Relaxed point defects in Mg5ZnN4 (Pmmn)

Each is one defect in a periodic cell, named by the atoms that it adds and removes. Nearby atoms may have rearranged, and its site needn't be the most stable one. Unless it was free, the lattice is the bulk crystal's, which may come from another functional.

One N vacancy (Mg40N31Zn8, charge +3), loosely relaxed in r2SCAN:
79
Lattice="0 0 10.269 -6.7041 -7.0533 5.1345 6.7041 -7.0533 5.1345" pbc="T T T"
N -0.015 -1.79 2.839
Mg -3.394 -3.858 3.828
Mg 0.009 -3.888 3.852
Mg 3.337 -3.886 3.852
Mg -1.683 -1.774 4.026
Zn 1.674 -1.787 3.984
N 1.677 -7.034 5.142
N -1.68 -3.516 5.128
N 1.675 -3.497 5.174
Zn -1.604 -5.225 6.259
Mg 1.674 -5.241 6.272
Zn 4.956 -5.222 6.256
Mg 0.091 -7.398 6.428
Mg 3.268 -7.398 6.424
Mg -0.018 -3.127 6.436
Mg 0.01 -0.313 6.39
Mg -2.867 -7.419 6.632
Mg 6.226 -7.42 6.627
N -3.298 -5.428 7.428
N 0.013 -5.284 7.461
N 3.34 -5.286 7.457
N -0.013 -8.809 7.948
N 3.361 -8.809 7.948
N -3.341 -8.84 7.976
N -0.051 -1.638 7.979
Zn 1.676 -1.903 8.839
Mg 0.034 -10.913 8.963
Mg -3.413 -6.739 9.028
Mg -0.002 -6.724 8.976
Mg 3.346 -6.729 8.971
Mg -0.02 -3.961 9.026
Mg 3.371 -3.966 9.025
Mg -3.359 -3.928 8.965
Zn 1.674 -8.789 9.097
Mg -1.669 -8.827 9.163
N 1.678 -3.482 10.238
N 1.675 -10.661 10.298
N -1.673 -10.568 10.264
N -1.687 -7.065 10.26
N 1.676 -7.051 10.272
N 5.038 -7.065 10.257
N -5.03 -7.039 10.297
N -1.673 -3.534 10.255
Zn -1.647 -5.285 11.396
Mg 1.675 -5.297 11.393
Zn 5.001 -5.286 11.393
Mg -0.03 -10.174 11.518
Mg 3.387 -10.176 11.518
Mg -3.36 -7.362 11.525
Mg 1.677 -12.245 11.61
Mg -3.331 -10.179 11.572
Mg -0.019 -7.393 11.557
Mg 3.375 -7.393 11.555
Mg 0.007 -3.166 11.562
N -0.052 -12.482 12.557
N 0.014 -5.298 12.586
N 3.34 -5.298 12.583
N -3.339 -5.247 12.564
N -0.001 -8.837 13.073
N 3.351 -8.837 13.071
N -3.306 -8.683 13.117
Mg -2.939 -6.648 13.944
Mg 6.287 -6.649 13.938
Mg 0.004 -10.979 14.095
Mg 0.104 -6.721 14.093
Mg 3.243 -6.722 14.09
Mg 0.053 -13.793 14.158
Zn 1.677 -8.876 14.232
Mg -1.627 -8.865 14.295
Mg 4.979 -8.866 14.295
N -1.679 -10.587 15.386
N 1.675 -10.617 15.381
N -1.579 -7.066 15.389
N 4.932 -7.067 15.384
Mg 1.676 -12.323 16.55
Mg -3.353 -10.218 16.698
Mg -0.023 -10.231 16.681
Mg 3.378 -10.231 16.681
N -0.011 -12.301 17.699

One N vacancy (Mg40N31Zn8, charge +2, atomic moments summing to 0.4 μB), loosely relaxed in r2SCAN:
79
Lattice="0 0 10.269 -6.7041 -7.0533 5.1345 6.7041 -7.0533 5.1345" pbc="T T T"
Mg 0.001 -0.639 1.148
N -0.005 -1.791 2.829
Mg -3.372 -3.879 3.843
Mg 3.319 -3.879 3.827
Mg 0.017 -3.902 3.887
Mg -1.696 -1.797 4.012
Zn 1.7 -1.803 4.001
N -1.689 -7.053 5.141
N -1.687 -3.531 5.142
N -5.05 -7.056 5.159
N 1.689 -7.037 5.167
N 1.689 -3.546 5.167
Zn 4.978 -5.292 6.094
Mg -5.002 -5.292 6.158
Zn -1.691 -5.292 6.295
Mg 1.699 -5.291 6.292
Mg -3.343 -7.419 6.436
Mg -0.015 -7.402 6.445
Mg 3.384 -7.434 6.426
Mg -0.015 -3.184 6.448
Mg -0.02 -0.354 6.438
N 3.455 -5.293 7.428
N -3.437 -5.291 7.461
N 0.006 -5.293 7.462
N -3.349 -8.835 7.957
N -0.006 -8.827 7.959
N 3.354 -8.83 7.959
N -0.007 -1.757 7.96
Mg 0.024 -10.935 8.95
Mg -3.383 -6.709 8.988
Mg 0.009 -6.702 8.997
Mg 3.352 -6.708 8.979
Mg -3.382 -3.874 8.989
Mg 0.009 -3.883 8.996
Mg 3.352 -3.876 8.978
Mg -1.679 -8.805 9.112
Zn 1.675 -8.79 9.091
Mg -1.679 -1.779 9.112
Zn 1.675 -1.794 9.09
N 5.035 -7.076 10.246
N -1.648 -10.571 10.26
N 1.655 -10.581 10.293
N -5.036 -7.059 10.275
N -1.684 -7.071 10.269
N 1.678 -7.042 10.283
N -1.682 -3.513 10.27
N 1.678 -3.541 10.283
Mg 0.002 -9.944 11.416
Zn -1.723 -5.291 11.421
Mg 1.711 -5.292 11.401
Mg -3.321 -10.203 11.563
Mg 3.361 -10.218 11.571
Mg -3.348 -7.395 11.57
Mg 3.375 -7.402 11.558
Mg -0.026 -7.282 11.601
Mg -0.025 -3.302 11.603
N -3.382 -5.291 12.587
N 0.008 -5.293 12.59
N 3.365 -5.293 12.584
N -3.349 -8.805 13.094
N -0.004 -8.792 13.097
N 3.354 -8.802 13.092
Mg -3.374 -6.704 14.111
Mg 3.319 -6.704 14.098
Mg 0.018 -13.922 14.155
Mg 0.018 -10.767 14.155
Mg 0.016 -6.682 14.157
Mg -1.694 -8.788 14.28
Zn 1.7 -8.78 14.272
N -1.67 -10.563 15.38
N 1.668 -10.577 15.409
N 5.057 -7.066 15.394
Zn -1.667 -12.346 16.548
Mg 1.659 -12.345 16.52
Mg -3.329 -10.236 16.693
Mg -0.022 -10.231 16.706
Mg 3.356 -10.241 16.704
N 0.005 -12.345 17.711
Mg 0.024 -13.756 19.219

One N vacancy (Mg40N31Zn8, charge -2, atomic moments summing to 0.4 μB), relaxed in r2SCAN:
79
Lattice="0 0 10.269 -6.7041 -7.0533 5.1345 6.7041 -7.0533 5.1345" pbc="T T T"
Mg -0.143 -0.572 1.267
N -0.01 -2.009 2.824
Mg -3.404 -3.881 3.816
Mg 0.022 -3.91 3.811
Mg 3.369 -3.871 3.852
Mg -1.665 -1.813 4.003
Zn 1.67 -1.823 3.981
N -1.7 -7.013 5.114
N 1.716 -6.993 5.142
N -1.704 -3.564 5.118
N 1.712 -3.583 5.144
Zn -1.711 -5.29 6.295
Mg 1.744 -5.289 6.3
Mg -3.413 -7.33 6.391
Mg 0.008 -7.348 6.374
Mg 3.574 -7.268 6.436
Mg 0.006 -3.227 6.378
Mg -0.01 -0.381 6.463
N -3.487 -5.291 7.424
N 0.02 -5.289 7.423
N 3.458 -5.301 7.505
N -3.401 -8.729 7.9
N 0.009 -8.71 7.9
N 0.009 -1.855 7.904
N 3.374 -8.779 7.953
Mg 0.032 -6.707 8.936
Mg 0.034 -3.878 8.939
Mg -0.055 -10.975 9.046
Mg -1.693 -8.744 9.013
Mg -3.446 -6.715 8.955
Mg 3.374 -6.747 8.998
Mg -3.446 -3.871 8.958
Mg 3.395 -3.85 8.998
Mg -1.698 -1.844 9.018
Zn 1.656 -8.818 9.08
Zn 1.673 -1.78 9.074
N -1.694 -10.403 10.127
N 1.631 -10.584 10.249
N -1.694 -7.025 10.201
N -1.693 -3.562 10.2
N -5.026 -7.109 10.319
N 5.019 -7.143 10.328
N 1.681 -7.035 10.261
N 1.686 -3.554 10.256
Mg 1.44 -12.353 11.427
Zn -1.759 -5.293 11.361
Mg 1.726 -5.293 11.379
Mg 3.286 -10.311 11.529
Mg -0.151 -10.009 11.538
Mg -3.327 -7.511 11.515
Mg -0.033 -7.259 11.536
Mg -0.033 -3.324 11.535
Mg -3.123 -10.373 11.573
Mg 3.345 -7.466 11.566
Zn -1.138 -12.331 12.354
N 0.002 -5.29 12.514
N -3.372 -5.288 12.576
N 3.354 -5.289 12.59
N 3.306 -8.91 13.033
N -3.322 -8.863 13.08
N -0.003 -8.575 13.096
Mg -3.402 -6.699 14.082
Mg 0.031 -6.671 14.077
Mg 3.38 -6.699 14.124
Mg 0.022 -13.824 14.16
Mg 0.014 -10.851 14.169
Mg -1.664 -8.766 14.27
Zn 1.679 -8.752 14.251
N 5.013 -7.238 15.266
N -5.064 -7.064 15.377
N -1.683 -10.484 15.474
N 1.677 -10.525 15.456
Mg 1.667 -12.345 16.521
Zn -1.666 -12.342 16.559
Mg -3.361 -10.17 16.7
Mg -0.009 -10.195 16.745
Mg 3.378 -10.13 16.654
N 0.009 -12.354 17.739
Mg -0.043 -13.765 19.295

One Mg vacancy (Mg39N32Zn8, charge -1, atomic moments summing to 0.8 μB), relaxed in r2SCAN:
79
Lattice="0 0 10.269 -6.7041 -7.0533 5.1345 6.7041 -7.0533 5.1345" pbc="T T T"
Mg -0.01 -0.222 1.556
N 0.028 -1.927 2.781
Mg 0.022 -3.853 3.79
Mg -3.284 -3.814 3.839
Mg 3.264 -3.81 3.838
N -1.641 -3.48 5.123
N 1.652 -3.513 5.143
N -5.004 -7.052 5.152
N 1.662 -7.065 5.155
Mg 1.662 -5.286 6.249
Zn -1.651 -5.291 6.265
Mg -0.01 -0.308 6.312
Mg -3.337 -7.37 6.437
Mg -0.006 -7.433 6.39
Mg 3.375 -7.375 6.431
Mg -0.005 -3.15 6.403
N -3.356 -5.283 7.42
N 0.012 -5.274 7.433
N 3.348 -5.285 7.426
N -0.001 -8.827 7.925
N -0.008 -1.74 7.929
N -3.409 -8.792 7.955
N 3.43 -8.795 7.952
Mg 0.024 -6.684 8.933
Mg 0.01 -3.856 8.934
Mg 0.017 -10.886 9.02
Mg -3.39 -6.657 9.001
Mg 3.363 -6.663 8.997
Mg -3.402 -3.874 8.956
Mg 3.327 -3.863 8.955
Mg -1.684 -8.79 9.106
Zn 1.698 -8.796 9.093
Zn -5.144 -8.638 9.15
Mg 5.14 -8.685 9.164
N -1.714 -10.508 10.243
N -1.655 -7.025 10.209
N 1.67 -7.009 10.232
N -1.688 -3.513 10.216
N 1.674 -3.535 10.24
N 1.72 -10.53 10.261
N 4.946 -7.007 10.34
N -4.907 -7.064 10.391
Zn -1.694 -12.31 11.295
Mg 1.692 -12.31 11.321
Zn -1.668 -5.257 11.392
Mg 1.674 -5.267 11.371
Mg -3.359 -10.221 11.549
Mg -0.009 -7.347 11.489
Mg -4.966 -5.325 11.517
Mg -0.014 -3.168 11.478
Mg 3.403 -10.231 11.552
Mg -3.219 -7.426 11.586
Mg 3.291 -7.443 11.559
Zn 4.968 -5.329 11.584
Mg -0.016 -10.232 11.74
N -0.018 -12.264 12.389
N 0.009 -5.275 12.54
N -3.283 -5.279 12.635
N 3.271 -5.271 12.641
N -0.005 -8.61 13.026
N -3.302 -8.85 13.108
N 3.308 -8.847 13.101
Mg -3.314 -6.729 14.134
Mg 0.014 -6.72 14.056
Mg 3.274 -6.733 14.125
Zn 1.552 -8.955 14.225
Zn -5.02 -8.796 14.233
Mg 5.012 -8.807 14.245
Mg -0.171 -11.897 14.344
Mg -1.571 -8.914 14.259
N -1.695 -10.67 15.396
N 1.666 -10.695 15.417
N -1.661 -7.099 15.406
N 5.006 -7.077 15.395
Mg -0.012 -10.283 16.645
Mg -3.355 -10.21 16.671
Mg 3.381 -10.21 16.67
N 0.014 -12.327 17.763
Mg 0.016 -13.787 19.283

One Zn vacancy (Mg40N32Zn7, charge -1, atomic moments summing to 0.7 μB), loosely relaxed in r2SCAN:
79
Lattice="0 0 10.269 -6.7041 -7.0533 5.1345 6.7041 -7.0533 5.1345" pbc="T T T"
Mg -0.015 -0.359 1.302
N 0.015 -1.765 2.8
Mg -3.353 -3.869 3.817
Mg 0.03 -3.982 3.873
Mg 3.327 -3.992 3.875
Mg -1.633 -1.763 3.973
N -5.025 -7.05 5.145
N -1.661 -3.525 5.102
N 1.673 -6.95 5.218
N 1.681 -3.526 5.161
Mg -5.025 -5.286 6.245
Zn -1.668 -5.301 6.296
Mg 1.675 -5.26 6.318
Zn 5.024 -5.311 6.291
Mg -3.332 -7.404 6.443
Mg 0.028 -7.404 6.405
Mg 3.33 -7.407 6.397
Mg -0.02 -3.175 6.426
Mg -0.022 -0.352 6.428
N -3.371 -5.227 7.444
N -0.008 -5.257 7.477
N 3.365 -5.261 7.472
N -3.362 -8.813 7.936
N 3.368 -8.817 7.947
N -0.015 -8.815 7.951
N -0.013 -1.764 7.961
Mg 0.001 -10.926 8.951
Mg 0.002 -6.706 8.954
Mg 3.352 -6.713 8.95
Mg -3.379 -6.586 9.013
Mg -0.013 -3.871 8.994
Mg 3.367 -3.879 8.996
Zn -5.024 -8.817 9.111
Mg -1.714 -8.816 9.109
Zn 1.678 -8.816 9.098
N -1.684 -10.577 10.242
N 1.678 -10.598 10.242
N -1.684 -7.056 10.241
N 5.043 -7.054 10.236
N 1.68 -7.034 10.244
N -5.026 -7.054 10.296
N -1.69 -3.498 10.267
N 1.682 -3.531 10.28
Zn -1.682 -5.27 11.425
Mg 1.678 -5.294 11.382
Mg -0.021 -10.264 11.511
Mg 3.386 -10.251 11.516
Mg -0.021 -7.367 11.51
Mg 3.387 -7.385 11.517
Mg -5.028 -5.32 11.451
Mg -3.322 -10.232 11.562
Mg -3.323 -7.401 11.561
Mg -0.014 -3.171 11.571
N 0.024 -12.279 12.577
N 0.022 -5.353 12.578
N 3.332 -5.356 12.578
N -3.339 -5.32 12.608
N -0.06 -8.815 12.996
N 3.371 -8.819 13
N -3.307 -8.816 13.094
Mg 0.03 -13.648 14.141
Mg 0.171 -10.767 14.097
Mg 3.157 -10.74 14.084
Mg 0.172 -6.864 14.099
Mg 3.158 -6.896 14.083
Mg -3.34 -6.701 14.133
Zn -5.02 -8.817 14.254
Mg -1.679 -8.817 14.326
Mg 5.024 -8.817 14.281
N -1.66 -10.558 15.409
N -1.66 -7.076 15.408
N 5.015 -7.083 15.402
N 1.669 -10.683 15.487
Zn -1.669 -12.333 16.565
Mg -3.332 -10.226 16.714
Mg 0.027 -10.23 16.676
Mg 3.328 -10.227 16.664
N -0.008 -12.376 17.745
Mg -0.014 -13.764 19.262

One interstitial N atom (Mg40N33Zn8, charge +1, atomic moments summing to 1.4 μB), loosely relaxed in r2SCAN:
81
Lattice="0 0 10.269 -6.7041 -7.0533 5.1345 6.7041 -7.0533 5.1345" pbc="T T T"
Mg -0.294 -0.362 1.444
N -0.034 -1.808 2.864
Mg 0 -3.869 3.827
Mg 3.345 -3.869 3.829
Mg -3.399 -3.869 3.851
Zn 1.674 -1.771 3.974
N 1.675 -7.035 5.145
N -1.692 -3.525 5.129
N 1.674 -3.522 5.154
N -5.029 -7.395 5.79
Zn -1.647 -5.251 6.275
Mg 1.674 -5.265 6.265
Mg 0.039 -7.398 6.42
Mg 3.314 -7.397 6.419
Mg -0.027 -3.164 6.414
Mg -0.014 -0.338 6.387
Mg -3.06 -7.418 6.58
N 0.009 -5.296 7.446
N 3.342 -5.297 7.445
N -3.318 -5.324 7.468
N -0.063 -1.719 7.923
N -3.321 -8.862 8
N -0.005 -8.803 7.95
N 3.354 -8.802 7.952
Zn 1.677 -1.882 8.799
Mg 0.041 -10.921 8.985
Mg -3.386 -6.694 9.023
Mg 0.013 -6.72 8.971
Mg 3.332 -6.72 8.97
Mg -3.367 -3.888 8.986
Mg -0.013 -3.93 8.991
Mg 3.365 -3.932 8.993
Zn 1.674 -8.805 9.124
Mg -1.656 -8.825 9.162
Mg 5.008 -8.826 9.162
N 1.678 -3.529 10.229
N -1.663 -10.577 10.263
N 1.675 -10.606 10.31
N -1.674 -7.059 10.256
N 5.026 -7.059 10.255
N -5.028 -7.033 10.294
N 1.676 -7.049 10.274
N -1.662 -3.512 10.255
Zn -1.707 -12.301 11.409
Zn -1.644 -5.275 11.405
Mg 1.676 -5.298 11.385
Zn 4.998 -5.275 11.405
Mg 1.674 -12.334 11.522
Mg -3.325 -10.216 11.548
Mg -3.333 -7.39 11.523
Mg 0.026 -3.146 11.542
Mg -0.015 -10.215 11.558
Mg 3.367 -10.215 11.559
Mg -0.01 -7.4 11.558
Mg 3.367 -7.4 11.558
N -0.036 -12.375 12.603
N 0.02 -5.303 12.583
N 3.335 -5.302 12.583
N -3.329 -5.242 12.555
N -3.289 -8.771 13.059
N 0.002 -8.818 13.086
N 3.35 -8.817 13.086
Mg -3.125 -6.659 14.001
Mg 0.013 -10.939 14.121
Mg 0.062 -6.711 14.107
Mg 3.285 -6.711 14.107
Mg 0.031 -13.744 14.158
Mg -1.645 -8.841 14.279
Zn 1.677 -8.842 14.252
Mg 5 -8.841 14.278
N -5.03 -6.754 14.908
N -1.687 -10.565 15.389
N 1.677 -10.591 15.413
N -1.636 -7.069 15.39
N 4.985 -7.069 15.39
Mg 1.676 -12.324 16.556
Mg -3.371 -10.205 16.68
Mg -0.033 -10.235 16.702
Mg 3.391 -10.234 16.703
N -0.021 -12.294 17.69
Mg -0.231 -13.71 19.135

One interstitial N atom (Mg40N33Zn8, charge +3), loosely relaxed in r2SCAN:
81
Lattice="0 0 10.269 -6.7041 -7.0533 5.1345 6.7041 -7.0533 5.1345" pbc="T T T"
Mg -0.014 -0.371 1.241
N -0.028 -1.766 2.8
Mg -0.001 -3.816 3.798
Mg 3.348 -3.818 3.797
Mg -3.38 -3.918 3.851
Zn 1.677 -1.775 3.961
N 1.676 -3.556 5.12
N -1.7 -3.517 5.121
N 1.678 -6.983 5.195
Mg -5.028 -5.348 6.223
Zn -1.678 -5.273 6.257
Mg 1.676 -5.262 6.335
Mg -3.335 -7.427 6.371
Mg -0.027 -3.177 6.383
Mg -0.027 -0.358 6.379
Mg -0.121 -7.342 6.483
Mg 3.477 -7.341 6.483
N -3.361 -5.315 7.416
N -0.022 -5.305 7.434
N 3.375 -5.305 7.435
N -3.324 -8.82 7.932
N 0.003 -8.81 7.927
N 3.348 -8.807 7.929
N -0.087 -1.769 7.914
Mg -3.357 -6.794 8.921
Mg -0.009 -3.879 8.935
Mg 3.359 -3.878 8.934
Mg 0.026 -10.972 8.982
Mg 0.03 -6.698 8.963
Mg 3.316 -6.697 8.963
Mg -1.633 -8.826 9.133
Zn 1.676 -8.836 9.086
Mg 4.988 -8.824 9.133
Mg -3.426 -4.082 9.056
Zn 1.676 -1.773 9.061
N 1.676 -10.632 10.239
N -1.654 -7.071 10.247
N 5.009 -7.07 10.246
N -1.718 -3.529 10.209
N 1.677 -3.515 10.221
N -1.652 -10.573 10.252
N -5.026 -7.027 10.253
N 1.675 -7.016 10.254
Zn -1.673 -12.327 11.395
Zn -1.679 -5.312 11.399
Zn 5.035 -5.312 11.392
Mg 1.675 -5.231 11.353
Mg 0.023 -10.344 11.517
Mg 3.332 -10.344 11.521
Mg -3.32 -10.23 11.516
Mg -3.32 -7.414 11.512
Mg 0.018 -7.264 11.498
Mg 3.339 -7.256 11.493
Mg -5.028 -5.326 11.488
Mg -0.012 -3.166 11.518
N 0.014 -5.265 12.548
N 3.342 -5.264 12.543
N 0.012 -12.371 12.553
N -3.327 -5.291 12.579
N 1.686 -9.352 12.898
N -3.264 -8.822 13.049
N 0.471 -8.74 12.97
N 2.883 -8.719 12.975
Mg 0.004 -13.844 14.059
Mg -3.345 -6.733 14.063
Mg 0.084 -6.561 14.146
Mg 3.269 -6.561 14.144
Mg 0.08 -11.128 14.184
Mg -1.643 -8.838 14.296
Mg 5.002 -8.838 14.3
N -1.63 -10.582 15.338
Zn 1.676 -8.815 15.332
N -1.631 -7.075 15.323
N 4.984 -7.076 15.326
N -5.027 -7.076 15.359
N 1.679 -10.652 15.496
Mg -3.334 -10.222 16.65
Mg -0.114 -10.293 16.771
Mg 3.473 -10.291 16.775
N -0.024 -12.348 17.712
Mg -0.012 -13.786 19.2

One interstitial N atom (Mg40N33Zn8, charge -1), loosely relaxed in r2SCAN:
81
Lattice="0 0 10.269 -6.7041 -7.0533 5.1345 6.7041 -7.0533 5.1345" pbc="T T T"
Mg -0.06 -0.355 1.318
N -0.017 -1.779 2.847
Mg 0.012 -3.858 3.847
Mg 3.379 -3.855 3.846
Mg -3.507 -4.186 4.037
N -5.013 -5.979 4.582
N 1.699 -6.983 5.108
N -1.685 -3.531 5.135
N 1.697 -3.512 5.146
N -4.995 -7.374 5.382
Zn -1.658 -5.271 6.298
Mg 1.695 -5.256 6.255
Mg 0.031 -7.381 6.369
Mg 3.373 -7.372 6.366
Mg 0.004 -3.161 6.431
Mg -0.008 -0.325 6.39
Mg -3.234 -7.409 6.462
N 0.032 -5.249 7.438
N 3.362 -5.244 7.436
N -3.312 -5.274 7.508
N 0.038 -8.702 7.915
N 3.357 -8.689 7.907
N 0.013 -1.719 7.934
N -3.293 -8.833 7.982
Mg 0.056 -6.714 8.932
Mg 3.339 -6.71 8.928
Mg -3.328 -6.724 8.989
Mg -3.348 -3.868 9.041
Mg 0.021 -3.901 8.994
Mg 3.365 -3.887 8.988
Mg -1.578 -8.857 9.123
Mg 4.968 -8.859 9.118
Zn -5.004 -8.816 9.105
Zn 1.706 -8.821 9.099
Zn 1.687 -1.83 9.117
Mg -1.65 -1.744 9.145
Mg 0.185 -11.203 9.16
N -1.631 -7.074 10.242
N 5.027 -7.073 10.239
N -1.625 -10.581 10.274
N -5.008 -7.033 10.267
N 1.699 -6.977 10.257
N 1.696 -3.556 10.267
N -1.639 -3.478 10.263
N 1.699 -10.364 10.426
Zn -1.651 -12.323 11.433
Mg -5.009 -5.272 11.4
Zn -1.628 -5.273 11.382
Mg 1.696 -5.267 11.398
Mg 1.696 -12.26 11.538
Mg -3.296 -7.378 11.53
Mg 0.038 -7.371 11.526
Mg 3.364 -7.373 11.524
Mg -3.31 -10.215 11.564
Mg -0.023 -10.144 11.604
Mg 3.425 -10.142 11.603
Mg 0.026 -3.156 11.56
N -3.288 -5.269 12.511
N 0.002 -12.328 12.641
N 0.034 -5.255 12.578
N 3.361 -5.253 12.576
N -3.328 -8.778 13.075
N 0.008 -8.738 13.107
N 3.387 -8.74 13.108
Mg 0.012 -13.783 14.115
Mg -3.349 -6.764 14.052
Mg 0.028 -6.682 14.079
Mg 3.361 -6.683 14.075
Mg 0.035 -10.926 14.173
Mg -1.654 -8.8 14.279
Zn 1.698 -8.791 14.267
N -1.671 -10.531 15.394
N 1.696 -10.548 15.442
N -1.655 -7.035 15.376
N 5.052 -7.03 15.374
Zn -1.685 -12.326 16.509
Mg -3.33 -10.211 16.694
Mg -0.018 -10.238 16.797
Mg 3.414 -10.233 16.801
N -0.025 -12.308 17.641
Mg 0.022 -13.792 19.172

One interstitial N atom (Mg40N33Zn8, charge -3), relaxed in r2SCAN:
81
Lattice="0 0 10.269 -6.7041 -7.0533 5.1345 6.7041 -7.0533 5.1345" pbc="T T T"
Mg 0.205 -0.604 1.291
N -0.164 -2.172 2.671
Zn 1.682 -1.805 3.383
Mg -0.011 -3.917 3.767
Mg 3.375 -3.921 3.77
Mg -3.374 -3.784 3.95
Mg -1.601 -1.755 3.972
N 5.076 -7.065 5.147
N 1.681 -3.646 5.093
N -1.673 -3.503 5.133
N -1.726 -7.07 5.15
N 1.676 -7.038 5.157
Zn -1.761 -5.322 6.344
Mg 1.679 -5.332 6.263
Mg 0.003 -3.259 6.33
Mg -3.542 -7.663 6.429
Mg -0.04 -7.37 6.441
Mg 3.401 -7.37 6.442
Mg 0.037 -0.452 6.373
Mg -5.024 -5.361 6.58
N 0.006 -5.358 7.424
N 3.349 -5.361 7.427
N -3.243 -4.9 7.56
N -5.019 -7.084 7.665
N -3.179 -9.235 7.809
N -0.033 -1.887 7.868
N -0.009 -8.736 7.999
N 3.369 -8.739 7.999
Mg -3.615 -6.472 8.947
Mg -0.026 -3.895 8.879
Mg 3.366 -3.894 8.88
Mg -0.003 -6.733 8.976
Mg 3.361 -6.732 8.978
Mg 0.026 -10.829 9.084
Mg -1.743 -8.806 9.106
Zn 1.682 -8.788 9.141
Mg -3.388 -3.689 9.078
Mg -1.613 -1.74 9.14
N -1.732 -7.065 10.233
N 5.089 -7.068 10.235
N 1.675 -3.657 10.19
N -1.679 -3.515 10.243
N -1.67 -10.553 10.271
N 1.679 -7.076 10.281
N 1.681 -10.539 10.351
N -5.026 -6.899 10.528
Mg 1.675 -5.385 11.38
Zn -1.757 -5.341 11.392
Zn -1.59 -12.37 11.481
Mg -3.346 -10.3 11.463
Mg -3.381 -7.492 11.512
Mg -0.027 -3.415 11.456
Mg 3.396 -10.198 11.649
Mg -0.051 -7.391 11.566
Mg 3.407 -7.392 11.569
Mg -0.03 -10.199 11.65
N -0.011 -5.406 12.526
N 3.363 -5.41 12.526
N -0.098 -11.958 12.689
N -3.308 -5.123 12.672
N -3.322 -8.932 13.007
N -0.019 -8.711 13.15
N 3.369 -8.713 13.153
Mg 0.273 -13.532 14.079
Zn -5.032 -8.794 14.092
Mg -0.003 -6.731 14.111
Mg 3.347 -6.734 14.112
Mg -3.353 -6.568 14.14
Mg 0.031 -10.75 14.213
Mg -1.736 -8.796 14.274
Zn 1.673 -8.745 14.305
N -5.031 -7.044 15.161
N -1.675 -10.572 15.375
N 1.675 -10.477 15.533
Zn -1.593 -12.398 16.53
Mg -3.321 -10.474 16.593
Mg 1.673 -12.25 16.711
Mg -0.109 -10.194 16.804
Mg 3.461 -10.195 16.802
N -0.043 -12.166 17.81
Mg -0.006 -13.608 19.278

One interstitial N atom (Mg40N33Zn8, charge +2, atomic moments summing to 0.7 μB), relaxed in r2SCAN:
81
Lattice="0 0 10.269 -6.7041 -7.0533 5.1345 6.7041 -7.0533 5.1345" pbc="T T T"
N -0.028 -1.798 2.848
Mg -3.395 -3.868 3.846
Mg 0.014 -3.873 3.831
Mg 3.334 -3.874 3.83
Zn 1.673 -1.768 3.974
N 1.675 -7.038 5.148
N -1.681 -3.524 5.122
N 1.675 -3.511 5.16
N -5.03 -7.257 5.751
Mg 1.677 -5.262 6.266
Zn -1.626 -5.24 6.265
Mg 0.051 -7.4 6.423
Mg 3.301 -7.402 6.423
Mg -0.024 -3.162 6.418
Mg -0.007 -0.335 6.382
Mg -3.009 -7.397 6.601
Mg 6.36 -7.396 6.599
N -3.29 -5.349 7.478
N 0.014 -5.301 7.452
N 3.343 -5.298 7.45
N -0.081 -1.696 7.93
N -3.332 -8.851 7.985
N -0.009 -8.812 7.953
N 3.352 -8.811 7.955
Zn 1.672 -1.959 8.714
Mg 0.039 -10.919 8.981
Mg -3.386 -6.7 9.034
Mg 0.009 -6.737 8.972
Mg 3.338 -6.733 8.971
Mg -0.034 -3.963 9.009
Mg 3.385 -3.961 9.008
Mg -3.361 -3.89 8.987
Zn 1.673 -8.807 9.111
Mg -1.667 -8.827 9.156
Mg 5.013 -8.827 9.156
N 1.677 -3.499 10.219
N -1.673 -10.578 10.255
N 1.676 -10.644 10.324
N -1.678 -7.065 10.26
N 1.676 -7.053 10.274
N 5.03 -7.064 10.257
N -5.027 -7.037 10.295
N -1.668 -3.52 10.261
Zn -1.721 -12.293 11.399
Zn -1.644 -5.281 11.407
Mg 1.679 -5.289 11.378
Zn 5.005 -5.28 11.406
Mg -0.049 -10.178 11.538
Mg 3.4 -10.174 11.538
Mg -3.341 -7.39 11.519
Mg 0.012 -3.156 11.55
Mg -3.325 -10.215 11.553
Mg -0.011 -7.386 11.561
Mg 3.369 -7.385 11.561
Mg 1.678 -12.234 11.651
N -0.056 -12.399 12.615
N 0.025 -5.3 12.582
N 3.337 -5.302 12.58
N -3.33 -5.243 12.558
N -3.279 -8.751 13.068
N -0.005 -8.82 13.082
N 3.35 -8.817 13.084
Mg -3.051 -6.659 13.971
Mg 0.007 -10.941 14.123
Mg 0.078 -6.714 14.107
Mg 3.267 -6.715 14.106
Mg 0.032 -13.751 14.169
Zn 1.673 -8.85 14.251
Mg -1.637 -8.849 14.297
Mg 4.986 -8.849 14.296
N -5.033 -6.858 14.867
N -1.683 -10.572 15.396
N 1.678 -10.597 15.407
N -1.622 -7.067 15.392
N 4.97 -7.067 15.392
Mg 1.678 -12.327 16.554
Mg -3.359 -10.21 16.686
Mg -0.025 -10.239 16.7
Mg 3.384 -10.238 16.701
N -0.014 -12.293 17.694
Mg -0.311 -13.709 19.103
